Relaxed structures from a DFT study of the gas-phase reaction Hf(CH3)2Cp2 + Si(OH)2(OSiH3)2 → Hf(OSi(OH)(OSiH3)2)(CH3)2Cp + CpH; second reactant: a molecular model of a geminal silanol, surface modeled: silica

They can include metastable forms and fragments. Learned potentials proposed many of the starting structures.

A free molecule (7 C, 18 H, 1 Hf, 4 O and 3 Si atoms, singlet), relaxed in ωB97X-D3(BJ):
33
pbc="F F F"
Hf -0.104 -1.072 0.547
C -1.207 -1.518 2.429
H -1.048 -2.551 2.786
H -0.826 -0.836 3.215
H -2.297 -1.357 2.361
C 2.019 -1.363 1.158
H 2.766 -1.165 0.371
H 2.197 -2.388 1.53
H 2.234 -0.67 1.995
C -0.457 -1.535 -1.876
H -0.254 -0.722 -2.575
C -1.697 -1.774 -1.231
H -2.595 -1.167 -1.346
C -1.542 -2.907 -0.389
H -2.309 -3.342 0.25
C -0.205 -3.362 -0.513
H 0.24 -4.201 0.024
C 0.467 -2.515 -1.43
H 1.513 -2.594 -1.726
O -0.307 0.868 0.291
Si -0.658 2.067 -0.723
O -1.87 1.578 -1.708
H -2.305 2.255 -2.233
O -1.126 3.411 0.063
Si -0.504 4.267 1.321
H -0.859 5.694 1.134
H -1.076 3.777 2.6
H 0.975 4.119 1.357
O 0.678 2.421 -1.596
Si 2.193 1.79 -1.527
H 3.019 2.469 -2.554
H 2.154 0.332 -1.818
H 2.791 1.991 -0.184

The products' complex (12 C, 24 H, 1 Hf, 4 O and 3 Si atoms, singlet), relaxed in ωB97X-D3(BJ):
44
pbc="F F F"
Hf -0.12 -0.987 1.349
C -0.31 -0.765 3.558
H 0.485 -0.076 3.9
H -1.272 -0.354 3.909
H -0.155 -1.728 4.078
C 1.977 -1.732 1.167
H 2.116 -2.636 1.788
H 2.336 -1.977 0.154
H 2.65 -0.953 1.575
C -2.312 -2.205 1.473
H -2.951 -2.029 2.338
C -2.314 -1.459 0.265
H -2.951 -0.606 0.03
C -1.317 -1.999 -0.586
H -1.052 -1.619 -1.572
C -0.699 -3.082 0.094
H 0.113 -3.701 -0.287
C -1.316 -3.208 1.365
H -1.052 -3.932 2.137
C 2.119 0.169 -2.143
H 3.223 0.152 -2.102
C 1.621 1.202 -3.116
H 1.834 2.27 -3.041
C 0.893 0.592 -4.079
H 0.413 1.08 -4.931
C 0.854 -0.858 -3.809
H 0.333 -1.591 -4.429
C 1.56 -1.115 -2.688
H 1.719 -2.093 -2.229
O -0.072 0.845 0.643
H 1.787 0.369 -1.108
Si -0.819 1.919 -0.318
O -1.32 1.276 -1.725
H -0.647 1.193 -2.417
O 0.222 3.142 -0.598
Si 1.584 3.608 0.192
H 2.677 2.626 -0.037
H 1.996 4.925 -0.351
H 1.335 3.724 1.652
O -2.15 2.458 0.447
Si -2.636 2.322 2.008
H -3.844 3.161 2.191
H -1.566 2.766 2.937
H -2.973 0.907 2.314

The reactants' complex (12 C, 24 H, 1 Hf, 4 O and 3 Si atoms, singlet), relaxed in ωB97X-D3(BJ):
44
pbc="F F F"
Hf 0.308 -1.66 0.754
C 0.079 -3.851 1.281
H -0.612 -3.978 2.134
H 1.029 -4.337 1.567
H -0.333 -4.43 0.436
C -1.904 -1.26 0.411
H -2.306 -0.922 -0.558
H -2.175 -2.338 0.457
H -2.489 -0.776 1.209
C 1.682 -2.777 -1.035
H 2.049 -3.784 -0.844
C 2.336 -1.571 -0.692
H 3.313 -1.484 -0.216
C 1.506 -0.488 -1.095
H 1.729 0.572 -0.975
C 0.344 -1.034 -1.694
H -0.485 -0.463 -2.106
C 0.443 -2.445 -1.639
H -0.309 -3.153 -1.987
C -0.203 -0.986 3.127
H -1.175 -1.265 3.535
C 0.976 -1.764 3.185
H 1.076 -2.742 3.653
C 1.995 -1.066 2.491
H 3.023 -1.403 2.358
C 1.449 0.164 2.031
H 1.971 0.932 1.463
C 0.092 0.211 2.424
H -0.61 1.013 2.202
O 0.849 2.817 -0.07
H 0.928 3.423 0.672
Si -0.626 2.729 -0.787
O -1.699 1.818 0.021
H -1.614 0.853 0.051
O -1.265 4.219 -0.851
Si -2.804 4.807 -0.842
H -3.355 4.777 0.535
H -2.747 6.209 -1.322
H -3.669 4.005 -1.743
O -0.359 2.11 -2.26
Si 0.667 2.293 -3.531
H 2.076 2.272 -3.069
H 0.392 3.583 -4.213
H 0.427 1.17 -4.468
